Relaxed structures from a DFT study of a regular In-O bond near the interface of amorphous HfO2 on amorphous InGaZn4O7

They can include metastable forms and reference structures, such as a clean host or a free molecule. Learned potentials proposed many of the starting structures, and made any amorphous part.

A reaction's end (Ga11H2Hf40In11O157Zn44), relaxed in r2SCAN:
265
Lattice="11 0 0 0 11 0 0 0 26.5684" pbc="T T T"
H 8.617 5.079 0.116
O 4.393 8.574 0.141
H 8.887 4.523 0.551
O 10.925 7.065 0.554
O 2.956 6.441 0.661
In 1.453 2.5 0.838
O 6.756 8.952 0.945
O 9.72 9.462 0.886
Zn 7.306 7.099 1.134
Zn 0.155 10.755 1.061
O 6.17 5.513 1.321
Zn 5.895 1.762 1.441
Zn 2.867 8.334 1.448
O 1.278 4.458 1.484
O 1.865 9.93 1.479
O 5.159 10.954 1.526
In 7.993 10.48 1.594
O 10.85 1.543 2.034
Zn 4.422 5.985 1.976
Zn 3.317 0.039 2.149
Zn 10.156 7.887 2.181
O 7.793 1.409 2.324
O 2.616 1.838 2.471
Zn 5.521 9.134 2.534
O 5.4 3.21 2.597
O 8.896 4.075 2.735
Zn 6.917 4.346 2.717
Ga 9.294 2.31 2.811
O 8.415 7.222 2.793
O 4.238 7.771 2.883
Zn 1.465 5.15 3.228
O 3.448 5.392 3.619
O 7.047 9.936 3.595
Zn 0.988 1.811 3.716
In 3.728 3.186 3.741
O 0.108 6.482 3.66
O 10.256 9.147 3.917
O 3.996 10.553 4.006
In 9.038 5.69 4.145
Zn 5.792 0.226 4.386
O 9.965 1.839 4.541
O 1.714 3.498 4.45
Zn 8.208 8.671 4.468
O 7.078 4.868 4.638
Ga 3.623 7.021 4.608
O 2.192 8.328 4.58
Zn 10.151 10.904 4.739
Ga 0.404 7.932 4.772
O 5.024 2.039 5.042
O 1.279 0.273 5.095
Ga 2.746 10.006 5.17
Zn 6.361 3.343 5.484
O 8.275 7.179 5.685
O 5.049 7.361 5.721
Zn 1.048 4.668 5.925
O 10.049 4.939 5.879
Zn 9.566 3.045 6.12
Zn 6.525 6.126 6.114
O 8.896 10.362 6.118
O 2.381 6.071 6.273
O 6.013 10.825 6.387
Ga 1.187 1.333 6.642
O 0.094 7.914 6.579
O 7.77 2.4 6.737
Zn 4.678 1.278 6.777
Zn 5.369 8.966 6.75
Ga 7.694 0.481 6.943
O 0.466 2.977 6.935
O 5.35 4.482 6.887
O 3.304 9.476 6.887
In 9.469 6.557 7.339
O 2.855 1.115 7.405
Zn 10.209 9.545 7.381
Zn 3.711 5.28 7.486
Zn 1.994 7.643 7.552
O 0.101 0.286 7.707
O 7.629 5.509 7.978
In 6.587 3.634 8.422
O 6.354 8.325 8.353
O 5.238 1.997 8.508
Ga 2.671 10.443 8.468
Zn 0.65 3.867 8.727
O 10.693 5.551 8.739
O 7.708 0.253 8.756
O 3.497 6.883 8.848
O 9.41 8.369 8.76
O 1.46 9.075 8.832
O 2.612 4.13 8.889
Zn 3.323 2.341 9.211
Ga 0.242 0.91 9.445
Zn 4.641 8.341 9.458
Zn 5.752 0.528 9.634
In 6.74 6.442 9.616
O 4.202 10.235 9.595
O 2.046 0.759 9.835
O 10.678 2.581 9.818
In 7.715 9.326 9.806
O 5.351 4.875 10.032
In 10.96 8.925 10.322
Zn 8.277 1.336 10.432
O 7.375 3.102 10.408
O 10.11 10.861 10.39
In 3.296 5.494 10.452
Ga 10.289 5.898 10.473
O 8.437 6.103 10.883
O 6.058 7.98 10.865
O 4.083 2.078 11.039
O 0.552 7.089 11.075
O 6.911 10.966 11.102
Zn 5.581 3.337 11.366
O 8.947 8.846 11.505
In 3.331 10.965 11.531
Zn 8.42 4.249 11.641
O 10.421 4.532 11.727
Zn 10.771 2.608 11.779
O 1.588 9.771 11.92
O 2.291 4.573 12.075
O 3.719 6.871 12.094
Zn 2.074 7.934 12.179
O 9.085 1.579 12.298
Zn 9.418 10.608 12.253
Zn 2.747 2.646 12.395
Zn 8.308 7.367 12.555
Ga 5.172 7.928 12.586
O 4.715 9.72 12.586
O 1.022 1.798 12.969
Zn 6.382 10.759 12.951
Zn 0.568 5.426 13.073
O 5.144 3.991 13.165
O 6.555 6.999 13.419
O 3.712 0.918 13.457
O 8.18 4.081 13.562
Zn 3.485 5.098 13.615
Zn 1.051 10.842 13.693
O 6.542 1.594 13.786
O 1.397 7.091 13.778
Ga 8.274 2.25 13.872
O 9.558 6.637 13.88
O 10.216 9.946 13.879
Zn 6.482 5.06 13.981
Zn 10.753 8.097 14.334
O 7.172 9.56 14.281
O 2.952 3.185 14.39
O 10.935 4.242 14.632
Zn 4.081 10.24 14.601
Hf 4.805 2.214 14.68
O 4.526 8.18 14.714
O 2.189 9.696 14.877
Hf 1.139 2.667 14.988
O 9.324 1.499 15.183
Hf 9.283 5.23 15.341
O 3.113 5.729 15.438
Hf 2.587 7.687 15.422
Hf 8.75 10.297 15.375
Hf 6.514 7.816 15.532
O 0.989 0.828 15.6
O 7.267 5.864 15.613
O 4.764 0.66 16.015
O 5.105 3.74 16.038
O 8.474 8.315 16.114
O 8.201 3.726 16.227
O 0.653 7.91 16.157
O 7.536 0.435 16.539
O 10.255 9.967 16.625
O 1.84 3.284 16.811
Hf 1.316 10.246 16.867
O 5.381 6.538 17.016
O 5.878 9.073 17.01
Hf 3.39 4.609 17.127
O 9.82 5.992 17.12
Hf 8.735 2.036 17.226
O 2.909 8.744 17.187
Hf 6.606 4.681 17.378
Hf 10.105 7.995 17.468
Hf 5.846 0.041 17.665
O 1.948 0.663 18.086
O 10.253 3.482 18.065
Hf 4.474 7.89 18.194
O 10.158 0.996 18.294
O 7.243 2.826 18.329
O 2.976 6.198 18.325
Hf 0.909 2.27 18.52
O 4.89 4.235 18.503
O 0.343 9.348 18.644
O 7.689 5.774 18.742
O 8.756 8.621 18.921
O 7.495 0.249 19.004
O 4.729 9.846 18.968
O 5.087 1.454 19.206
O 2.315 3.765 19.226
Hf 9.571 5.073 19.191
O 0.274 6.792 19.315
Hf 9.36 10.566 19.566
O 5.636 7.383 19.836
Hf 4.188 3.19 20.091
Hf 1.836 5.63 20.097
Hf 7.209 1.948 20.316
Hf 7.662 7.651 20.305
O 8.65 3.595 20.376
Hf 1.07 8.732 20.378
O 0.625 1.955 20.519
O 2.746 7.526 20.633
O 2.391 10.271 20.574
Hf 4.351 10.931 20.559
O 10.944 4.632 20.746
O 8.984 1.079 20.844
O 8.966 6.354 20.96
O 5.897 3.369 21.111
O 10.876 10.3 21.053
O 3.329 1.629 21.186
O 3.575 4.961 21.201
O 8.348 9.474 21.285
O 6.158 0.48 21.431
Hf 10.007 2.702 21.577
Hf 4.689 7.327 21.673
Hf 1.577 0.68 21.846
O 4.704 9.399 21.888
O 10.963 7.937 22.061
O 6.704 7.949 22.17
O 1.404 5.889 22.326
Hf 10.213 5.858 22.492
O 5.756 5.838 22.646
O 7.869 2.492 22.663
Hf 6.579 10.004 22.722
Hf 9.885 9.82 22.844
O 10.831 1.106 22.948
O 1.729 3.194 22.942
Hf 6.54 4.015 22.981
O 1.627 9.679 23.021
Hf 2.947 4.62 23.145
O 10.303 3.902 23.212
O 3.578 7.259 23.372
O 8.28 5.433 23.494
Hf 1.547 7.666 23.462
O 4.615 3.428 23.622
O 8.28 10.832 23.563
O 2.356 0.947 23.794
O 8.859 8.198 23.761
Hf 7.108 7.042 24.093
O 5.732 0.544 24.233
Hf 0.554 2.417 24.488
O 10.966 6.676 24.491
O 6.046 8.848 24.514
Hf 7.761 1.458 24.655
O 10.764 9.653 24.75
Hf 4.067 1.838 24.859
Zn 9.143 4.078 24.91
O 2.479 5.633 24.861
O 7.135 3.493 24.954
Hf 1.837 10.385 25.019
O 9.543 2.069 25.124
O 5.603 6.064 25.26
O 2.133 8.36 25.296
Hf 3.921 7.122 25.472
O 2.419 2.857 25.585
Hf 9.852 8.072 25.645
O 0.062 4.043 25.733
O 3.666 10.976 25.765
O 8.146 7.061 25.927
O 0.817 0.845 26.062
Hf 5.561 10.142 26.074
O 7.292 0.347 26.323
Zn 5.893 4.35 26.268
O 5.095 2.558 26.397
Hf 1.105 5.619 26.401

A reaction's end (Ga11H2Hf40In11O157Zn44), relaxed in r2SCAN:
265
Lattice="11 0 0 0 11 0 0 0 26.5684" pbc="T T T"
O 4.428 8.649 0.025
O 2.991 6.482 0.595
O 10.978 7.101 0.593
In 1.481 2.579 0.847
O 9.701 9.457 0.814
O 6.772 9.066 0.996
Zn 7.332 7.187 1.148
Zn 0.035 10.871 1.07
O 1.863 10.035 1.192
O 6.173 5.62 1.316
Zn 2.84 8.398 1.317
O 5.23 0.092 1.461
Zn 5.781 1.967 1.53
O 1.351 4.54 1.454
In 7.997 10.559 1.841
Zn 3.317 0.104 2.024
O 10.836 1.734 1.954
Zn 4.379 5.947 1.953
O 7.657 1.632 2.158
Zn 10.16 7.959 2.221
O 2.599 1.866 2.476
Zn 5.482 9.201 2.542
O 5.268 3.435 2.645
Ga 9.222 2.422 2.715
O 8.856 4.203 2.651
Zn 6.895 4.434 2.71
O 8.395 7.3 2.817
O 4.19 7.831 2.751
H 9.492 10.961 2.86
Zn 1.432 5.177 3.23
O 3.393 5.483 3.642
Zn 0.888 1.866 3.699
O 0.085 6.442 3.713
O 6.93 9.95 3.687
In 3.64 3.238 3.807
O 3.934 10.533 3.883
O 10.281 9.027 4.001
In 9.007 5.728 4.146
Zn 5.675 0.244 4.437
O 9.89 1.964 4.462
O 1.649 3.533 4.452
Ga 3.668 7.154 4.474
Zn 8.192 8.686 4.49
Zn 9.969 10.937 4.509
O 7.054 4.884 4.648
O 2.184 8.337 4.601
Ga 0.42 7.856 4.854
O 1.24 0.325 5.044
O 4.951 2.054 5.048
Ga 2.692 10.063 5.117
Zn 6.298 3.367 5.473
O 8.211 7.199 5.714
O 5.028 7.422 5.658
O 9.961 4.957 5.902
Zn 0.939 4.651 5.954
Zn 9.484 3.061 6.075
Zn 6.474 6.151 6.104
O 8.88 10.446 6.06
O 2.209 6.008 6.438
O 5.972 10.863 6.406
Ga 1.122 1.325 6.62
O 0.044 7.899 6.643
O 7.7 2.426 6.731
Zn 4.612 1.285 6.801
Zn 5.317 8.998 6.756
O 3.335 9.644 6.824
Ga 7.657 0.513 6.927
O 0.36 2.947 6.938
O 5.309 4.516 6.885
Zn 10.129 9.562 7.311
O 2.787 1.2 7.423
In 9.412 6.556 7.356
Zn 3.645 5.247 7.484
O 0.141 0.215 7.725
Zn 1.835 7.492 7.703
O 7.595 5.507 8.001
O 6.314 8.33 8.34
In 6.558 3.64 8.417
Ga 2.642 10.454 8.438
O 5.209 2.014 8.515
O 7.701 0.26 8.739
Zn 0.615 3.868 8.713
O 10.689 5.578 8.744
O 9.373 8.403 8.748
O 2.571 4.12 8.93
O 3.495 6.863 8.881
O 1.515 9.028 8.875
Zn 3.283 2.334 9.22
Ga 0.235 0.908 9.44
Zn 4.604 8.352 9.448
Zn 5.743 0.534 9.616
In 6.705 6.446 9.623
O 4.19 10.25 9.574
O 2.031 0.741 9.846
O 10.656 2.574 9.816
In 7.685 9.334 9.798
O 5.344 4.861 10.051
In 10.935 8.935 10.289
Zn 8.284 1.333 10.422
O 7.369 3.092 10.404
O 10.102 10.87 10.397
In 3.298 5.477 10.467
Ga 10.274 5.904 10.48
O 8.42 6.104 10.883
O 6.038 7.993 10.857
O 4.068 2.075 11.048
O 0.524 7.11 11.08
O 6.901 10.98 11.092
Zn 5.581 3.316 11.367
O 8.929 8.86 11.499
In 3.331 10.965 11.522
Zn 8.413 4.242 11.624
O 10.416 4.53 11.723
Zn 10.769 2.604 11.775
O 1.59 9.78 11.933
O 2.282 4.577 12.091
O 3.716 6.867 12.119
Zn 2.064 7.937 12.16
O 9.086 1.577 12.305
Zn 9.417 10.604 12.261
Zn 2.747 2.649 12.401
Zn 8.305 7.374 12.538
Ga 5.167 7.939 12.58
O 4.72 9.731 12.583
Zn 6.392 10.767 12.946
O 1.024 1.8 12.974
Zn 0.58 5.428 13.06
O 5.15 3.993 13.166
O 6.557 7.023 13.417
O 3.727 0.926 13.471
O 8.182 4.085 13.553
Zn 3.492 5.111 13.612
Zn 1.058 10.844 13.683
O 6.549 1.6 13.793
O 1.403 7.099 13.774
Ga 8.281 2.252 13.874
O 9.562 6.648 13.857
O 10.222 9.954 13.895
Zn 6.483 5.079 13.96
Zn 10.757 8.099 14.327
O 7.185 9.59 14.298
O 2.961 3.196 14.391
O 10.947 4.246 14.62
Zn 4.092 10.257 14.6
Hf 4.814 2.228 14.68
O 4.541 8.208 14.724
O 2.197 9.717 14.878
Hf 1.146 2.671 14.98
O 9.336 1.515 15.193
Hf 9.281 5.229 15.296
O 3.131 5.745 15.44
Hf 2.602 7.701 15.402
Hf 8.774 10.299 15.401
Hf 6.538 7.839 15.526
O 0.989 0.843 15.621
O 7.269 5.877 15.593
O 4.784 0.688 16.036
O 5.12 3.762 16.048
O 0.672 7.925 16.148
O 8.494 8.32 16.113
O 8.2 3.738 16.218
O 7.566 0.446 16.571
O 10.274 9.965 16.669
O 1.866 3.285 16.8
Hf 1.335 10.245 16.86
O 5.413 6.572 17.015
O 5.902 9.103 17.022
Hf 3.405 4.622 17.122
O 9.807 5.986 17.069
Hf 8.761 2.063 17.228
O 2.934 8.762 17.168
Hf 6.624 4.716 17.361
Hf 10.15 7.971 17.482
Hf 5.865 0.067 17.673
O 10.285 3.485 18.045
O 1.981 0.648 18.099
Hf 4.496 7.933 18.177
O 10.185 1.007 18.302
O 7.282 2.878 18.343
O 2.991 6.227 18.317
Hf 0.947 2.265 18.495
O 4.919 4.283 18.5
O 7.722 5.845 18.742
O 0.434 9.298 18.659
O 8.792 8.654 18.908
O 7.508 0.294 19.04
O 4.738 9.889 18.989
Hf 9.626 5.098 19.147
O 5.127 1.498 19.228
O 2.348 3.793 19.187
O 0.221 6.695 19.191
Hf 9.366 10.602 19.582
O 5.633 7.393 19.818
Hf 1.842 5.667 20.048
Hf 4.212 3.238 20.08
Hf 7.685 7.604 20.218
Hf 7.249 2.015 20.33
O 8.697 3.638 20.382
Hf 1.144 8.862 20.427
O 0.691 1.981 20.502
O 2.751 7.559 20.625
Hf 4.423 10.998 20.592
O 10.993 4.644 20.725
O 2.461 10.348 20.69
O 9.02 1.144 20.852
O 9.018 6.372 20.927
O 5.922 3.453 21.103
O 10.902 10.377 21.051
O 3.399 1.697 21.226
O 3.537 4.946 21.208
O 8.383 9.495 21.264
O 6.215 0.541 21.495
Hf 10.096 2.761 21.534
Hf 4.702 7.383 21.66
Hf 1.638 0.793 21.93
O 4.826 9.429 21.86
O 10.997 7.978 22.035
O 6.779 7.889 22.112
O 1.412 5.917 22.315
Hf 10.229 5.901 22.469
Hf 6.769 9.931 22.592
O 7.829 2.564 22.651
O 5.67 5.889 22.664
O 1.655 3.12 22.871
Hf 10.01 9.883 22.893
O 10.838 1.154 22.971
Hf 6.481 4.116 22.976
Hf 2.867 4.565 23.114
O 1.503 9.75 23.081
O 10.281 3.957 23.194
O 3.601 7.459 23.37
O 8.264 5.512 23.45
Hf 1.562 7.7 23.467
O 8.339 10.912 23.501
O 4.586 3.468 23.626
O 8.887 8.296 23.783
O 2.419 0.956 23.862
Hf 7.162 7.12 24.122
O 5.797 0.784 24.512
Hf 7.771 1.593 24.468
Hf 0.477 2.477 24.527
O 10.976 6.728 24.473
O 6.194 8.994 24.453
O 2.47 5.708 24.769
O 10.736 9.755 24.838
Zn 9.116 4.204 24.911
Hf 4.07 1.924 24.951
O 7.143 3.604 24.959
O 9.509 2.155 25.134
Hf 1.839 10.437 25.14
O 5.643 6.167 25.246
O 2.094 8.385 25.321
Hf 3.929 7.154 25.421
O 2.345 3.006 25.538
O 10.954 4.163 25.73
Hf 9.893 8.107 25.691
O 3.689 0.064 25.835
O 8.19 7.069 25.945
H 8.402 10.589 25.967
O 0.788 0.952 26.06
Hf 5.608 10.197 26.088
O 7.66 0.164 26.208
Zn 5.933 4.472 26.286
Hf 1.115 5.671 26.373
O 5.002 2.769 26.487

A reaction's end (Ga11H2Hf40In11O157Zn44), relaxed in HSE06:
265
Lattice="11 0 0 0 11 0 0 0 26.5684" pbc="T T T"
H 8.638 5.092 0.123
O 4.404 8.581 0.108
H 8.899 4.525 0.548
O 10.93 7.071 0.546
O 2.957 6.453 0.637
In 1.462 2.508 0.836
O 6.765 8.958 0.925
O 9.723 9.47 0.89
Zn 7.309 7.098 1.12
Zn 0.163 10.767 1.052
O 6.163 5.516 1.315
Zn 5.895 1.767 1.427
Zn 2.869 8.354 1.392
O 1.295 4.466 1.466
O 1.869 9.944 1.482
O 5.152 10.959 1.503
In 7.993 10.485 1.567
O 10.863 1.565 2.022
Zn 4.41 5.995 1.953
Zn 3.315 0.057 2.159
Zn 10.164 7.883 2.184
O 7.814 1.403 2.289
O 2.617 1.858 2.469
Zn 5.53 9.163 2.502
O 5.392 3.204 2.597
O 8.885 4.073 2.739
Zn 6.901 4.351 2.719
Ga 9.299 2.313 2.792
O 8.423 7.208 2.79
O 4.243 7.798 2.841
Zn 1.472 5.154 3.217
O 3.454 5.421 3.622
O 7.053 9.939 3.58
Zn 0.989 1.827 3.719
In 3.73 3.196 3.739
O 0.108 6.475 3.673
O 10.267 9.136 3.93
O 3.989 10.55 4.009
In 9.031 5.677 4.146
Zn 5.783 0.208 4.405
O 1.727 3.513 4.441
Zn 8.209 8.637 4.419
O 9.967 1.837 4.517
Ga 3.668 7.075 4.542
O 7.07 4.864 4.636
O 2.2 8.319 4.613
Zn 10.147 10.902 4.739
Ga 0.408 7.916 4.787
O 5.006 2.058 5.049
O 1.286 0.283 5.103
Ga 2.744 10.01 5.18
Zn 6.352 3.35 5.512
O 8.27 7.168 5.679
O 5.051 7.382 5.697
Zn 1.027 4.647 5.934
O 10.025 4.926 5.874
Zn 9.56 3.028 6.109
Zn 6.513 6.128 6.102
O 8.904 10.403 6.132
O 2.32 6.03 6.36
O 6.016 10.837 6.39
O 0.063 7.905 6.583
Ga 1.19 1.318 6.662
O 7.763 2.402 6.748
Zn 4.67 1.286 6.782
Zn 5.356 8.97 6.774
O 0.452 2.953 6.938
O 5.356 4.499 6.912
O 3.322 9.515 6.89
Ga 7.686 0.492 6.957
In 9.455 6.54 7.333
O 2.853 1.121 7.426
Zn 10.179 9.537 7.375
Zn 3.693 5.263 7.51
Zn 1.949 7.579 7.601
O 0.14 0.248 7.729
O 7.629 5.509 8.005
In 6.579 3.644 8.441
O 6.341 8.322 8.374
O 5.249 2.002 8.512
Ga 2.668 10.428 8.479
Zn 0.646 3.863 8.733
O 10.678 5.548 8.741
O 7.704 0.238 8.763
O 9.393 8.363 8.76
O 2.609 4.114 8.932
O 3.503 6.863 8.885
O 1.477 9.043 8.851
Zn 3.325 2.324 9.224
Ga 0.258 0.89 9.458
Zn 4.634 8.329 9.49
Zn 5.745 0.513 9.626
In 6.741 6.439 9.629
O 4.198 10.225 9.61
O 2.055 0.735 9.846
O 10.698 2.559 9.823
In 7.705 9.32 9.811
O 5.363 4.872 10.05
In 10.941 8.912 10.295
Zn 8.261 1.33 10.441
O 7.372 3.099 10.411
O 10.129 10.841 10.396
In 3.316 5.479 10.473
Ga 10.276 5.898 10.472
O 8.432 6.094 10.89
O 6.069 7.966 10.876
O 4.083 2.06 11.051
O 0.517 7.102 11.079
O 6.91 10.958 11.1
Zn 5.576 3.321 11.376
O 8.934 8.84 11.493
In 3.335 10.954 11.543
Zn 8.428 4.243 11.642
O 10.426 4.53 11.717
Zn 10.769 2.601 11.781
O 1.602 9.782 11.941
O 2.307 4.579 12.093
O 3.713 6.894 12.073
Zn 2.056 7.932 12.173
Zn 9.425 10.591 12.247
O 9.084 1.572 12.299
Zn 2.754 2.645 12.408
Zn 8.305 7.363 12.556
Ga 5.167 7.925 12.589
O 4.717 9.715 12.594
Zn 6.375 10.76 12.949
O 1.026 1.809 12.978
Zn 0.555 5.426 13.082
O 5.147 3.988 13.178
O 6.547 7.003 13.43
O 3.725 0.915 13.462
O 8.182 4.074 13.564
Zn 3.482 5.078 13.641
Zn 1.05 10.837 13.699
O 6.543 1.593 13.788
O 1.396 7.095 13.782
Ga 8.271 2.246 13.867
O 9.556 6.631 13.888
O 10.206 9.945 13.884
Zn 6.493 5.06 13.985
Zn 10.748 8.095 14.341
O 7.173 9.566 14.288
O 2.956 3.172 14.409
O 10.931 4.238 14.642
Zn 4.076 10.238 14.614
Hf 4.809 2.211 14.685
O 4.519 8.175 14.724
O 2.188 9.699 14.901
Hf 1.136 2.663 14.989
O 9.305 1.501 15.187
Hf 9.282 5.231 15.355
Hf 2.58 7.688 15.426
Hf 8.746 10.3 15.381
O 3.103 5.731 15.453
Hf 6.514 7.819 15.531
O 0.975 0.83 15.601
O 7.271 5.868 15.619
O 4.773 0.664 16.021
O 5.103 3.743 16.045
O 8.477 8.319 16.113
O 8.196 3.736 16.238
O 0.648 7.918 16.162
O 7.539 0.435 16.552
O 10.251 9.968 16.626
O 1.828 3.283 16.811
Hf 1.309 10.246 16.869
O 5.391 6.541 17.018
O 5.876 9.075 17.008
Hf 3.384 4.598 17.132
O 9.824 5.998 17.134
Hf 8.732 2.042 17.228
O 2.905 8.734 17.195
Hf 6.599 4.684 17.38
Hf 10.099 8.006 17.467
Hf 5.85 0.041 17.669
O 1.94 0.667 18.08
O 10.249 3.48 18.059
Hf 4.481 7.895 18.187
O 10.15 1.001 18.296
O 7.242 2.825 18.331
O 2.983 6.192 18.326
Hf 0.905 2.271 18.515
O 4.886 4.229 18.502
O 0.33 9.358 18.644
O 7.686 5.776 18.749
O 8.754 8.625 18.921
O 7.494 0.249 19.011
O 4.734 9.845 18.965
O 5.087 1.449 19.208
O 2.321 3.763 19.21
Hf 9.557 5.061 19.194
O 0.307 6.822 19.34
Hf 9.36 10.568 19.567
O 5.64 7.392 19.835
Hf 4.186 3.186 20.087
Hf 1.85 5.636 20.086
Hf 7.207 1.943 20.316
Hf 7.666 7.646 20.297
O 8.653 3.589 20.372
Hf 1.068 8.722 20.369
O 0.627 1.956 20.516
O 2.754 7.525 20.633
O 2.396 10.263 20.574
Hf 4.352 10.929 20.555
O 10.945 4.635 20.731
O 8.984 1.079 20.842
O 8.98 6.355 20.942
O 10.878 10.294 21.049
O 5.895 3.366 21.104
O 3.327 1.621 21.176
O 3.567 4.946 21.192
O 8.355 9.473 21.282
O 6.155 0.478 21.427
Hf 10.008 2.694 21.572
Hf 4.695 7.343 21.668
Hf 1.576 0.672 21.835
O 4.716 9.402 21.887
O 10.966 7.941 22.063
O 6.713 7.948 22.159
O 1.404 5.895 22.318
Hf 10.225 5.853 22.47
O 5.754 5.846 22.638
O 7.862 2.493 22.651
Hf 6.593 10.003 22.711
Hf 9.889 9.817 22.84
O 10.838 1.113 22.938
O 1.735 3.209 22.956
Hf 6.541 4.023 22.965
O 1.622 9.684 23.015
Hf 2.952 4.632 23.137
O 10.304 3.905 23.194
O 3.573 7.254 23.359
O 8.283 5.443 23.469
Hf 1.543 7.669 23.458
O 4.616 3.441 23.616
O 8.287 10.836 23.553
O 2.356 0.953 23.781
O 8.858 8.213 23.766
Hf 7.117 7.046 24.086
O 5.742 0.552 24.226
Hf 0.559 2.42 24.483
O 10.97 6.684 24.485
O 6.059 8.855 24.493
Hf 7.762 1.463 24.637
O 10.774 9.647 24.745
Hf 4.068 1.845 24.848
O 7.143 3.502 24.932
Zn 9.147 4.078 24.888
O 2.478 5.643 24.852
Hf 1.841 10.394 25.001
O 9.544 2.077 25.105
O 5.608 6.078 25.248
O 2.144 8.371 25.28
Hf 3.923 7.127 25.451
O 2.424 2.851 25.59
Hf 9.856 8.075 25.64
O 0.068 4.047 25.72
O 3.674 10.98 25.736
O 8.159 7.052 25.916
O 0.824 0.851 26.05
Hf 5.569 10.151 26.053
Zn 5.901 4.359 26.248
O 7.297 0.348 26.303
O 5.106 2.564 26.377
Hf 1.105 5.622 26.387
